Relaxed point defects in ErScS3 (Pnma)

Each is one defect in a periodic cell, named by the atoms that it adds and removes. Nearby atoms may have rearranged, and its site needn't be the most stable one. Unless it was free, the lattice is the bulk crystal's, which may come from another functional.

S in place of one Er atom (Er15S49Sc16, charge +1), loosely relaxed in r2SCAN:
80
Lattice="0 0 12.6725 -6.9513 -9.5108 6.3362 6.9513 -9.5108 6.3362" pbc="T T T"
Sc -0.015 -4.736 3.189
S 0.343 -2.332 4.109
S 2.189 -5.457 4.29
S -1.271 -5.446 5.224
Er 0.693 -7.137 6.084
Sc -3.467 -4.757 6.29
Er -0.654 -2.505 6.616
S -3.816 -7.128 7.238
S 3.148 -7.139 7.206
S -5.696 -10.18 7.373
S 1.311 -10.111 7.457
S 1.306 -4.177 7.454
S -2.147 -10.157 8.343
S -2.148 -4.104 8.346
S 4.795 -10.102 8.451
S -0.331 -7.138 8.586
Er 2.807 -11.806 9.224
Er -4.136 -11.731 9.326
Sc 0.018 -14.104 9.497
Sc -6.799 -9.458 9.458
Sc 0.006 -9.487 9.531
Sc 0.003 -4.791 9.533
Sc 0.024 -0.174 9.512
Er 4.108 -7.128 9.625
Er -2.764 -7.139 9.745
S 0.396 -11.847 10.494
S -4.577 -9.015 10.456
S 0.398 -2.427 10.5
S 2.177 -14.967 10.577
S 2.237 -8.819 10.641
S 2.233 -5.45 10.641
S -1.276 -15.024 11.438
S -1.265 -8.84 11.594
S -1.27 -5.455 11.585
S 3.891 -11.834 11.704
S 5.681 -8.73 11.669
S -3.1 -11.909 11.792
Er 0.717 -16.639 12.386
Er 0.664 -7.146 12.406
Sc -3.441 -14.276 12.645
Sc -3.54 -9.448 12.706
Sc 3.388 -9.567 12.77
Sc 3.378 -4.693 12.767
Er -0.717 -11.851 12.977
Er -0.72 -2.398 12.987
S -3.861 -7.138 13.588
S 3.118 -7.131 13.62
S 1.25 -13.594 13.708
S -5.65 -10.359 13.827
S 1.286 -10.264 13.839
S 1.284 -3.992 13.848
S 4.775 -10.282 14.731
S -2.211 -10.237 14.745
S -2.208 -4.046 14.742
S -2.161 -13.696 14.781
S -0.337 -16.65 14.907
S -0.322 -7.136 14.91
Er -4.145 -12 15.557
Er 2.815 -12.04 15.668
Sc 0.15 -14.326 15.791
Sc -0.02 -9.534 15.858
Er -2.803 -7.121 15.992
Er 4.074 -7.153 16.109
S 2.376 -14.762 16.781
S 0.334 -11.94 16.77
S -4.787 -8.779 16.918
S 2.185 -8.835 16.967
S 5.683 -8.774 17.8
S -1.277 -8.813 17.895
S -1.285 -15.043 17.994
S -3.067 -11.933 18.043
S 3.855 -11.883 18.126
S -0.213 -16.631 18.875
Sc 3.411 -14.341 19.037
Sc -3.472 -9.498 18.956
Sc 3.511 -9.516 18.992
Er -0.659 -11.762 19.284
S 1.294 -13.434 20.152
S -0.443 -16.637 20.942
S -2.178 -13.479 21.051

S in place of one Er atom (Er15S49Sc16, charge -1), relaxed in r2SCAN:
80
Lattice="0 0 12.6725 -6.9513 -9.5108 6.3362 6.9513 -9.5108 6.3362" pbc="T T T"
S 0.347 -2.388 4.088
S 2.165 -5.498 4.289
S -1.277 -5.474 5.224
Er 0.704 -7.18 6.109
Sc 3.468 -4.796 6.333
Er -0.697 -2.371 6.564
S -3.808 -7.15 7.254
S 3.129 -7.136 7.303
S -5.729 -10.187 7.391
S 1.238 -10.078 7.377
S 1.258 -4.128 7.425
S -2.136 -10.265 8.305
S 4.802 -10.174 8.306
S -2.145 -4.037 8.329
S -0.394 -7.123 8.578
Er -4.182 -11.792 9.237
Er 2.805 -11.713 9.246
Sc -0.034 -9.485 9.494
Sc -0.013 -4.759 9.514
Sc 0.009 -0.122 9.52
Sc 0.021 -14.123 9.557
Er 4.214 -7.153 9.827
Er -2.806 -7.107 9.765
S -4.579 -9.033 10.399
S 0.374 -11.823 10.5
S 0.38 -2.416 10.495
S 2.18 -14.983 10.641
S 2.181 -8.845 10.588
S 2.172 -5.478 10.613
S -1.282 -14.988 11.502
S 5.594 -8.875 11.524
S -1.328 -8.782 11.556
S -1.308 -5.42 11.593
S -3.101 -11.942 11.709
S 3.817 -11.923 11.725
Er 0.703 -16.649 12.419
Er 0.665 -7.134 12.38
Sc -3.563 -9.606 12.595
Sc 3.505 -9.534 12.646
Sc 3.459 -14.27 12.676
Er -0.709 -11.905 12.987
Er -0.714 -2.44 12.98
S 3.086 -7.151 13.594
S -3.948 -7.145 13.616
S 1.235 -13.626 13.757
S 1.283 -10.247 13.785
S 1.291 -4.059 13.814
S -5.622 -10.363 13.857
S -2.174 -13.61 14.694
S -2.218 -10.241 14.685
S 4.758 -10.228 14.728
S -2.243 -4.041 14.737
S -0.483 -7.135 14.829
S -0.35 -16.65 14.89
Er -4.152 -11.989 15.558
Er 2.765 -12.005 15.581
Sc -0.014 -9.518 15.796
Sc -0.025 -4.754 15.824
Sc 0.024 -18.969 15.902
Sc 0.011 -14.33 15.918
Er 4.122 -7.081 16.034
Er -2.782 -7.124 16.22
S 2.356 -14.747 16.774
S 0.333 -11.883 16.756
S -4.762 -8.817 16.949
S 2.187 -8.777 16.907
S 5.647 -8.717 17.776
S -1.351 -14.963 17.874
S -1.294 -8.821 17.867
S 3.847 -11.845 18.049
S -3.133 -11.894 18.055
Sc -3.445 -14.277 18.982
Sc 3.362 -14.187 18.977
Sc -3.504 -9.54 18.995
Sc 3.487 -9.47 18.963
Er -0.695 -11.889 19.234
S 0.94 -16.581 19.471
S 1.345 -13.345 20.247
S -2.208 -13.602 21.085
S -0.096 -16.636 21.245

S in place of one Er atom (Er15S49Sc16, charge -3), loosely relaxed in r2SCAN:
80
Lattice="0 0 12.6725 -6.9513 -9.5108 6.3362 6.9513 -9.5108 6.3362" pbc="T T T"
S 0.308 -2.388 4.099
S 2.148 -5.475 4.284
S -1.257 -5.406 5.287
Er 0.697 -7.17 6.082
Sc 3.436 -4.748 6.329
Er -0.716 -2.313 6.58
S -3.815 -7.135 7.165
S 3.095 -7.133 7.286
S -5.764 -10.244 7.391
S 1.244 -10.15 7.429
S 1.24 -4.081 7.432
S -2.146 -10.277 8.31
S -2.144 -3.972 8.295
S 4.731 -10.172 8.381
S -0.444 -7.129 8.541
Er 2.755 -11.838 9.196
Er -4.203 -11.814 9.274
Sc -0.036 -9.504 9.508
Sc -0.034 -4.747 9.499
Er -2.87 -7.131 9.747
Er 4.214 -7.136 9.796
S -4.544 -9.19 10.257
S 0.337 -11.87 10.444
S 0.329 -2.38 10.444
S 2.185 -14.936 10.615
S 2.142 -8.772 10.626
S 2.15 -5.477 10.61
S -1.328 -8.779 11.531
S 5.614 -8.833 11.544
S -1.328 -5.448 11.527
S -1.314 -14.899 11.57
S 3.799 -11.876 11.698
S -3.17 -11.886 11.752
Er 0.655 -16.609 12.335
Er 0.651 -7.109 12.424
Sc 3.49 -9.481 12.645
Sc -3.605 -9.371 12.63
Sc 3.499 -4.792 12.641
Sc 3.413 -14.186 12.682
S -4.846 -7.132 12.695
Er -0.766 -11.925 12.924
Er -0.772 -2.407 12.93
S 1.186 -13.599 13.718
S 3.052 -7.14 13.652
S -5.65 -10.292 13.85
S 1.249 -10.239 13.769
S 1.238 -4.091 13.773
S -3.151 -7.14 13.903
S -2.227 -13.628 14.726
S -2.209 -10.292 14.666
S 4.717 -10.202 14.735
S -2.216 -3.996 14.685
S -0.332 -16.657 14.863
S -0.451 -7.148 14.971
Er -4.197 -11.946 15.534
Er 2.749 -11.969 15.609
Sc -0.051 -9.567 15.793
Sc 6.915 -9.471 15.809
Sc -0.059 -4.732 15.815
Sc 0.005 -18.981 15.903
Sc 0.004 -14.33 15.906
Er 4.172 -7.134 16.13
Er -2.746 -7.145 16.537
S 2.407 -14.591 16.599
S 0.302 -11.902 16.763
S 2.152 -8.822 16.941
S -4.785 -8.821 16.976
S -1.342 -14.981 17.873
S 5.635 -8.819 17.915
S -3.156 -11.906 18.04
S -1.266 -8.91 17.953
S 3.779 -11.89 18.089
Sc 3.336 -14.411 18.979
Sc -3.562 -9.595 19.036
Sc 3.456 -9.52 18.994
Er -0.717 -11.901 19.246
S 1.293 -13.458 20.174
S -2.235 -13.559 21.057
S -0.378 -16.634 21.378
Sc -0.032 -14.289 22.13

S in place of one Er atom (Er15S49Sc16, charge -5), relaxed in r2SCAN:
80
Lattice="0 0 12.6725 -6.9513 -9.5108 6.3362 6.9513 -9.5108 6.3362" pbc="T T T"
S 0.298 -2.422 4.088
S 2.182 -5.468 4.293
S -1.25 -5.409 5.317
Er 0.687 -7.162 6.14
Sc 3.465 -4.744 6.35
Sc -3.559 -9.604 6.412
Er -0.696 -2.292 6.557
S -3.856 -7.138 7.232
S 3.102 -7.137 7.316
S -5.768 -10.328 7.383
S 1.248 -10.144 7.445
S 1.246 -4.097 7.446
S -2.113 -10.381 8.296
S -2.101 -3.858 8.274
S 4.769 -10.21 8.382
S -0.512 -7.127 8.572
Er 2.77 -11.858 9.179
Er -4.183 -11.967 9.303
Sc -0.071 -9.492 9.526
Sc -0.071 -4.756 9.515
Sc -6.856 -9.474 9.57
Er -3.088 -7.146 9.845
Er 4.238 -7.116 9.803
S -4.452 -9.47 10.186
S 0.347 -11.866 10.458
S 0.344 -2.382 10.456
S 2.139 -8.758 10.613
S 2.146 -5.482 10.602
S 2.18 -14.924 10.685
S 5.616 -8.846 11.511
S -1.308 -14.924 11.564
S -1.341 -8.788 11.578
S -1.329 -5.43 11.584
S 3.797 -11.874 11.698
S -4.95 -7.126 11.718
S -3.171 -11.916 11.801
Er 0.661 -16.616 12.32
Er 0.637 -7.114 12.477
Sc 3.491 -9.472 12.611
Sc 3.501 -4.795 12.612
Sc 3.416 -14.182 12.733
Sc -3.717 -9.139 12.662
Sc -3.723 -5.124 12.664
Er -0.8 -2.502 12.946
Er -0.794 -11.84 12.952
S 3.095 -7.136 13.62
S 1.181 -13.517 13.721
S 1.242 -10.159 13.762
S 1.243 -4.157 13.774
S -5.659 -10.286 13.851
S -3.54 -7.139 14.141
S -2.189 -13.615 14.739
S -2.235 -10.224 14.696
S 4.745 -10.12 14.715
S -2.241 -4.075 14.713
S -0.317 -16.658 14.851
S -0.329 -7.147 15.02
Er -4.181 -11.941 15.516
Er 2.779 -11.806 15.635
Sc -0.065 -9.528 15.818
Sc -0.07 -4.769 15.835
Sc 0.13 -14.346 15.934
Er 4.209 -7.131 16.103
S 2.542 -14.309 16.51
Er -2.737 -7.143 16.484
S 0.299 -11.872 16.752
S -4.788 -8.831 17.041
S 2.185 -8.825 16.953
S -1.332 -14.954 17.856
S 5.637 -8.801 17.906
S -3.154 -11.906 18.036
S -1.258 -8.9 17.986
S 3.779 -11.863 18.134
Sc 3.482 -9.528 19.014
Er -0.698 -11.925 19.224
S 1.282 -13.472 20.175
S -2.212 -13.635 21.044
S -0.318 -16.634 21.369
Sc -0.007 -18.974 22.162
Sc -0.006 -14.295 22.153

S in place of one Er atom (Er15S49Sc16, charge -2, atomic moments summing to 0.7 μB), loosely relaxed in r2SCAN:
80
Lattice="0 0 12.6725 -6.9513 -9.5108 6.3362 6.9513 -9.5108 6.3362" pbc="T T T"
S 0.325 -2.375 4.097
S 2.164 -5.469 4.262
S -1.256 -5.41 5.257
Er 0.716 -7.143 6.071
Sc 3.445 -4.758 6.321
Er -0.72 -2.353 6.574
S -3.799 -7.132 7.143
S 3.114 -7.131 7.281
S -5.741 -10.211 7.416
S 1.249 -10.145 7.434
S 1.242 -4.11 7.423
S -2.162 -10.225 8.33
S -2.152 -4.024 8.304
S 4.744 -10.164 8.378
S -0.368 -7.133 8.542
Er 2.768 -11.82 9.21
Er -4.197 -11.795 9.261
Sc -0.022 -9.511 9.527
Sc -0.023 -4.75 9.513
Er -2.779 -7.137 9.665
Er 4.215 -7.141 9.803
S -4.561 -9.049 10.333
S 0.346 -11.873 10.461
S 0.34 -2.389 10.464
S 2.196 -14.947 10.589
S 2.157 -8.785 10.63
S 2.168 -5.464 10.609
S -1.312 -14.936 11.544
S -1.33 -8.798 11.548
S -1.339 -5.461 11.527
S 5.627 -8.829 11.564
S -3.159 -11.886 11.739
S 3.806 -11.879 11.704
Er 0.669 -16.623 12.341
Er 0.652 -7.118 12.4
Sc -3.646 -9.464 12.637
Sc 3.417 -14.2 12.658
Sc 3.501 -9.487 12.658
Er -0.751 -11.904 12.942
S -5.198 -7.136 12.934
Er -0.759 -2.386 12.945
S 3.055 -7.136 13.643
S 1.203 -13.608 13.733
S 1.262 -10.243 13.782
S -3.335 -7.134 13.775
S 1.253 -4.061 13.774
S -5.657 -10.349 13.862
S -2.206 -13.621 14.708
S -2.226 -10.274 14.68
S 4.721 -10.224 14.746
S -2.226 -4.006 14.677
S -0.342 -16.655 14.857
S -0.492 -7.142 14.903
Er -4.184 -11.979 15.553
Er 2.756 -12.004 15.601
Sc -0.042 -9.56 15.794
Sc 6.924 -9.516 15.828
Sc -0.047 -4.726 15.794
Sc 0.001 -18.963 15.916
Sc -0.002 -14.341 15.91
Er 4.162 -7.141 16.099
Er -2.723 -7.143 16.467
S 2.396 -14.716 16.649
S 0.316 -11.907 16.766
S 2.156 -8.805 16.939
S -4.77 -8.816 16.951
S -1.334 -14.988 17.879
S -1.258 -8.884 17.941
S 5.644 -8.823 17.898
S -3.147 -11.898 18.047
S 3.785 -11.891 18.082
Sc -3.44 -14.295 18.983
Sc 3.29 -14.334 18.969
Sc -3.549 -9.578 19.015
Sc 3.452 -9.508 18.997
Er -0.72 -11.869 19.248
S 1.281 -13.421 20.184
S -2.226 -13.537 21.062
S -0.322 -16.642 21.357
Sc -0.028 -14.256 22.151

S in place of one Er atom (Er15S49Sc16, charge -4, atomic moments summing to 0.7 μB), relaxed in r2SCAN:
80
Lattice="0 0 12.6725 -6.9513 -9.5108 6.3362 6.9513 -9.5108 6.3362" pbc="T T T"
S 0.301 -2.417 4.097
S 2.172 -5.477 4.287
S -1.265 -5.422 5.296
Er 0.686 -7.157 6.136
Sc 3.454 -4.75 6.333
Sc -3.553 -9.58 6.394
Er -0.707 -2.293 6.57
S -3.853 -7.134 7.255
S 3.1 -7.136 7.316
S -5.767 -10.298 7.378
S 1.241 -10.15 7.434
S 1.237 -4.096 7.432
S -2.128 -10.347 8.3
S -2.123 -3.9 8.284
S 4.75 -10.204 8.376
S -0.514 -7.129 8.581
Er 2.76 -11.853 9.194
Er -4.199 -11.902 9.282
Sc -0.058 -9.502 9.517
Sc -0.059 -4.752 9.506
Sc -6.912 -9.494 9.556
Er 4.23 -7.128 9.814
Er -3.009 -7.139 9.877
S -4.504 -9.359 10.207
S 0.341 -11.873 10.45
S 0.334 -2.38 10.452
S 2.142 -8.768 10.614
S 2.151 -5.477 10.599
S 2.181 -14.941 10.659
S 5.624 -8.846 11.526
S -1.31 -14.928 11.564
S -1.32 -8.8 11.576
S -1.319 -5.438 11.567
S 3.796 -11.878 11.705
S -3.17 -11.9 11.775
S -4.857 -7.136 12.072
Er 0.663 -16.619 12.343
Er 0.653 -7.115 12.465
Sc 3.494 -9.475 12.623
Sc 3.418 -14.2 12.716
Sc -3.64 -9.289 12.653
Er -0.779 -11.846 12.936
Er -0.786 -2.47 12.938
S 3.089 -7.135 13.626
S 1.181 -13.531 13.708
S 1.248 -10.178 13.769
S 1.243 -4.134 13.771
S -5.655 -10.283 13.852
S -3.389 -7.14 13.99
S -2.208 -13.603 14.722
S -2.23 -10.244 14.701
S 4.726 -10.15 14.729
S -2.233 -4.048 14.709
S -0.312 -16.655 14.88
S -0.361 -7.144 14.998
Er -4.198 -11.943 15.533
Er 2.758 -11.88 15.616
Sc -0.051 -9.526 15.818
Sc -0.057 -4.762 15.83
Sc 0.042 -14.301 15.898
Er 4.205 -7.136 16.105
S 2.454 -14.429 16.539
Er -2.748 -7.144 16.459
S 0.3 -11.868 16.763
S -4.786 -8.817 17.014
S 2.171 -8.812 16.953
S -1.328 -14.959 17.86
S 5.64 -8.81 17.911
S -3.156 -11.899 18.043
S -1.27 -8.88 17.97
S 3.778 -11.881 18.109
Sc 3.303 -14.498 18.988
Sc -3.448 -14.301 18.954
Sc 3.469 -9.523 19.002
Er -0.708 -11.931 19.24
S 1.291 -13.479 20.177
S -2.227 -13.61 21.054
S -0.329 -16.638 21.348
Sc -0.017 -14.301 22.143
Sc -0.019 -18.974 22.154

S in place of one Sc atom (Er16S49Sc15, charge +1), loosely relaxed in r2SCAN:
80
Lattice="0 0 12.6725 -6.9513 -9.5108 6.3362 6.9513 -9.5108 6.3362" pbc="T T T"
S 0.285 -2.253 4.09
S 2.173 -5.409 4.282
S -1.273 -5.382 5.237
Er 0.673 -7.075 6.076
Sc -3.492 -9.495 6.339
Sc 3.472 -4.77 6.336
Er -0.723 -2.401 6.637
S -3.843 -7.129 7.285
S 3.097 -7.14 7.279
S 1.266 -4.08 7.434
S -5.751 -10.174 7.451
S 1.366 -10.247 7.505
S 4.902 -10.257 8.428
S -2.173 -10.181 8.382
S -2.226 -4.047 8.412
S -0.367 -7.13 8.566
Er 2.739 -11.984 9.279
Er -4.198 -11.769 9.273
Sc -0.018 -14.271 9.508
S 6.701 -9.565 9.48
Sc 0.019 -9.5 9.518
Sc -0.028 -4.753 9.492
Er -2.796 -7.193 9.776
Er 4.123 -6.986 9.763
S 0.344 -2.356 10.409
S 0.351 -11.886 10.467
S 2.194 -14.936 10.622
S -4.76 -8.898 10.583
S 2.192 -8.734 10.612
S 2.179 -5.354 10.641
S 5.671 -8.834 11.374
S -1.265 -14.967 11.583
S -1.27 -8.801 11.57
S -1.276 -5.424 11.569
S -3.108 -11.914 11.744
S 3.822 -11.885 11.731
Er 0.693 -16.694 12.425
Er 0.694 -7.097 12.407
Sc 3.409 -9.54 12.649
Sc 3.457 -14.269 12.693
Sc -3.476 -9.541 12.653
Sc -3.485 -4.773 12.684
Er -0.651 -2.441 12.881
Er -0.698 -11.942 12.956
S -3.828 -7.157 13.612
S 3.146 -7.145 13.579
S 1.262 -13.606 13.83
S -5.681 -10.224 13.768
S 1.274 -10.239 13.794
S 1.299 -4.045 13.815
S -2.189 -10.275 14.722
S 4.76 -10.197 14.672
S -2.213 -4.097 14.743
S -2.21 -13.672 14.774
S -0.411 -16.75 14.918
S -0.353 -7.133 14.905
Er -4.174 -11.934 15.598
Er 2.783 -11.863 15.594
Sc -0.028 -9.521 15.846
Sc -0.014 -4.757 15.82
Sc 0.015 -14.271 15.908
Er -2.784 -7.087 16.105
Er 4.166 -7.087 16.084
S 0.368 -11.891 16.813
S -4.759 -8.79 16.949
S 2.199 -15.009 16.969
S 2.189 -8.787 16.952
S -1.257 -14.976 17.948
S -1.287 -8.772 17.894
S 5.648 -8.786 17.85
S -3.106 -11.872 18.091
S 3.834 -11.871 18.115
Er 0.747 -16.71 18.703
Sc -3.456 -14.242 19.045
Sc 3.479 -9.465 18.96
Er -0.678 -11.883 19.311
S 1.276 -13.587 20.136
S -2.223 -13.535 21.113
S -0.378 -16.637 21.185
Sc 0.004 -18.992 22.143

S in place of one Sc atom (Er16S49Sc15, charge -1), loosely relaxed in r2SCAN:
80
Lattice="0 0 12.6725 -6.9513 -9.5108 6.3362 6.9513 -9.5108 6.3362" pbc="T T T"
Sc 0.057 -4.726 3.222
S 0.385 -2.471 4.108
S 2.19 -5.636 4.28
S -1.265 -5.376 5.298
Er 0.666 -7.133 6.068
Sc 3.462 -4.773 6.25
Er -0.681 -2.424 6.483
S 3.124 -7.198 7.176
S -3.821 -7.084 7.267
S -5.677 -10.023 7.354
S 1.294 -4.106 7.443
S 1.322 -10.249 7.51
S 4.766 -10.502 8.449
S -2.153 -10.058 8.377
S -2.21 -3.947 8.428
S -0.334 -7.118 8.568
Er -4.31 -11.544 9.223
Er 2.702 -12.107 9.304
Sc 0.074 -9.475 9.547
Sc -0.047 -4.744 9.485
S 5.782 -9.019 9.649
Er 4.142 -6.782 9.558
Er -2.791 -7.271 9.758
S 0.315 -11.888 10.449
S 0.364 -2.362 10.413
S -4.709 -8.935 10.597
S 2.28 -8.669 10.592
S 2.151 -14.892 10.658
S 2.161 -5.324 10.671
S -1.295 -15.076 11.512
S -1.293 -5.512 11.536
S -1.216 -8.853 11.601
S -3.08 -11.939 11.679
S 3.766 -11.877 11.747
S 5.797 -9.263 11.767
Er 0.725 -16.763 12.385
Er 0.709 -7.115 12.418
Sc -3.451 -9.584 12.623
Sc 3.446 -14.219 12.748
Sc 3.4 -9.491 12.681
Sc -3.462 -4.836 12.702
Er -0.696 -11.878 12.947
Er -0.518 -2.291 12.912
S -3.832 -7.203 13.617
S 3.12 -7.102 13.637
S -5.63 -10.281 13.787
S 1.242 -10.144 13.769
S 1.324 -3.979 13.829
S 1.332 -13.404 13.9
S -0.36 -16.361 14.721
S -2.244 -13.637 14.727
S -2.172 -10.3 14.707
S 4.744 -10.104 14.736
S -2.25 -4.255 14.814
S -0.342 -7.142 14.904
Er -4.164 -11.938 15.585
Er 2.781 -11.733 15.666
Sc -6.9 -9.511 15.803
Sc -0.057 -9.505 15.835
Sc 0.053 -14.234 15.901
Er 4.187 -7.292 16.101
Er -2.761 -6.953 16.089
S 0.353 -11.873 16.859
S 2.222 -8.985 16.949
S -4.694 -8.765 16.859
S 2.203 -15.066 16.986
S -1.278 -15.137 17.891
S 5.691 -8.927 17.911
S -1.298 -8.734 17.857
S -3.057 -11.875 18.057
S 3.906 -11.948 18.165
Er 0.789 -16.808 18.661
Sc 3.479 -9.586 19.028
Sc -3.506 -9.485 18.964
Sc -3.43 -14.23 19.054
Er -0.694 -11.83 19.355
S 1.252 -13.607 20.113
S -2.219 -13.415 21.081
S -0.361 -16.664 21.169
Sc -0.083 -14.292 22.144

S in place of one Sc atom (Er16S49Sc15, charge -3), loosely relaxed in r2SCAN:
80
Lattice="0 0 12.6725 -6.9513 -9.5108 6.3362 6.9513 -9.5108 6.3362" pbc="T T T"
Sc 0.052 -4.717 3.206
S 0.329 -2.45 4.107
S 2.18 -5.622 4.273
S -1.288 -5.446 5.234
Er 0.681 -7.18 6.048
Sc -3.528 -9.479 6.322
Sc 3.454 -4.797 6.268
Er -0.677 -2.406 6.51
S 3.104 -7.192 7.185
S -3.826 -7.08 7.264
S 1.246 -10.243 7.419
S -5.686 -10.003 7.381
S 1.268 -4.15 7.443
S 4.666 -10.34 8.34
S -2.155 -10.081 8.374
S -2.197 -3.97 8.368
S -0.33 -7.144 8.56
Er 2.814 -11.986 9.171
Er -4.334 -11.522 9.264
Sc 0.087 -9.513 9.516
Sc -0.059 -4.757 9.494
Sc 0.031 -0.053 9.491
Er 4.19 -6.845 9.575
Er -2.779 -7.353 9.747
S 0.397 -11.896 10.424
S 0.322 -2.401 10.495
S 2.169 -14.948 10.624
S -4.609 -9.011 10.624
S 2.289 -8.697 10.586
S 2.171 -5.343 10.662
S -1.298 -15.047 11.489
S -1.318 -5.622 11.493
S -1.175 -8.947 11.618
S -3.09 -11.958 11.693
S 3.794 -11.887 11.702
S 5.864 -9.241 12.191
Er 0.719 -16.759 12.345
Er 0.724 -7.17 12.401
Sc -3.475 -4.847 12.618
Sc 3.457 -14.231 12.681
Sc -3.464 -9.585 12.682
Sc 3.451 -9.511 12.666
Er -0.698 -11.831 12.892
Er -0.66 -2.219 13.062
S -3.879 -7.204 13.589
S 3.128 -7.098 13.625
S 1.32 -13.411 13.815
S 1.261 -10.138 13.754
S 1.296 -3.935 13.833
S -5.561 -10.4 13.898
S -0.427 -16.36 14.61
S -2.253 -13.628 14.715
S -2.173 -10.312 14.745
S -2.21 -4.201 14.706
S 4.694 -10.137 14.823
S -0.35 -7.141 14.874
Er -4.194 -11.998 15.639
Er 2.768 -11.8 15.612
Sc 0.048 -14.258 15.812
Sc -0.034 -9.509 15.822
Er 4.187 -7.288 16.111
Er -2.776 -7.041 16.055
S -0.734 -17.909 16.612
S 0.349 -11.887 16.794
S 2.195 -15.097 16.9
S 2.187 -8.944 16.936
S -4.706 -8.803 16.869
S -1.311 -8.774 17.841
S -1.27 -14.872 17.933
S 5.679 -8.906 17.894
S 3.877 -11.991 18.043
S -3.108 -11.858 18.086
Er 0.64 -16.728 18.619
Sc 3.482 -9.631 19.038
Sc -3.469 -14.211 19.078
Er -0.712 -11.918 19.275
S 1.281 -13.609 20.088
S -2.229 -13.417 21.101
S -0.343 -16.661 21.224
Sc -0.054 -14.28 22.133

S in place of one Sc atom (Er16S49Sc15, charge -2, atomic moments summing to 0.7 μB), loosely relaxed in r2SCAN:
80
Lattice="0 0 12.6725 -6.9513 -9.5108 6.3362 6.9513 -9.5108 6.3362" pbc="T T T"
Sc 0.052 -4.721 3.209
S 0.345 -2.459 4.116
S 2.186 -5.625 4.264
S -1.282 -5.43 5.252
Er 0.674 -7.172 6.051
Sc 3.455 -4.776 6.245
Sc -3.532 -9.485 6.323
Er -0.666 -2.409 6.517
S 3.113 -7.183 7.151
S -3.823 -7.074 7.262
S 1.272 -10.21 7.449
S -5.684 -10.019 7.39
S 1.276 -4.139 7.443
S 4.68 -10.359 8.341
S -2.172 -10.063 8.397
S -2.198 -3.957 8.382
S -0.335 -7.133 8.563
Er 2.788 -11.994 9.204
Er -4.336 -11.55 9.24
Sc 0.075 -9.494 9.532
Er 4.146 -6.858 9.548
Sc -0.057 -4.752 9.495
Er -2.791 -7.319 9.752
S 6.013 -8.723 10.088
S 0.376 -11.888 10.423
S 0.341 -2.391 10.483
S 2.177 -14.918 10.622
S -4.684 -8.948 10.65
S 2.277 -8.694 10.596
S 2.171 -5.341 10.657
S -1.288 -15.039 11.487
S -1.315 -5.593 11.502
S -1.196 -8.917 11.62
S -3.092 -11.937 11.677
S 3.803 -11.861 11.713
S 5.862 -9.203 12.104
Er 0.728 -16.733 12.349
Er 0.711 -7.149 12.414
Sc -3.462 -4.822 12.64
Sc 3.457 -14.214 12.696
Sc -3.458 -9.581 12.677
Sc 3.419 -9.5 12.689
Er -0.702 -11.856 12.897
Er -0.626 -2.247 13.031
S -3.841 -7.185 13.618
S 3.118 -7.102 13.636
S 1.312 -13.43 13.834
S 1.248 -10.152 13.757
S 1.311 -3.957 13.828
S -5.574 -10.363 13.88
S -0.406 -16.402 14.661
S -2.246 -13.639 14.707
S -2.177 -10.317 14.737
S -2.206 -4.183 14.722
S 4.713 -10.122 14.795
S -0.355 -7.147 14.891
Er -4.182 -11.995 15.624
Er 2.763 -11.786 15.629
Sc 0.03 -14.26 15.837
Sc -6.91 -9.552 15.836
Sc -0.046 -9.519 15.83
Er 4.195 -7.29 16.102
Er -2.765 -7.025 16.094
S 0.341 -11.897 16.822
S 2.199 -15.07 16.926
S 2.198 -8.96 16.923
S -4.705 -8.784 16.88
S -1.285 -15.078 17.877
S 5.69 -8.896 17.901
S -1.304 -8.785 17.863
S 3.891 -11.971 18.059
S -3.079 -11.876 18.077
Er 0.761 -16.741 18.66
Sc 3.486 -9.611 19.016
Sc -3.446 -14.23 19.059
Er -0.702 -11.836 19.318
S 1.274 -13.586 20.077
S -2.208 -13.413 21.073
S -0.332 -16.664 21.202
Sc -0.048 -14.277 22.119
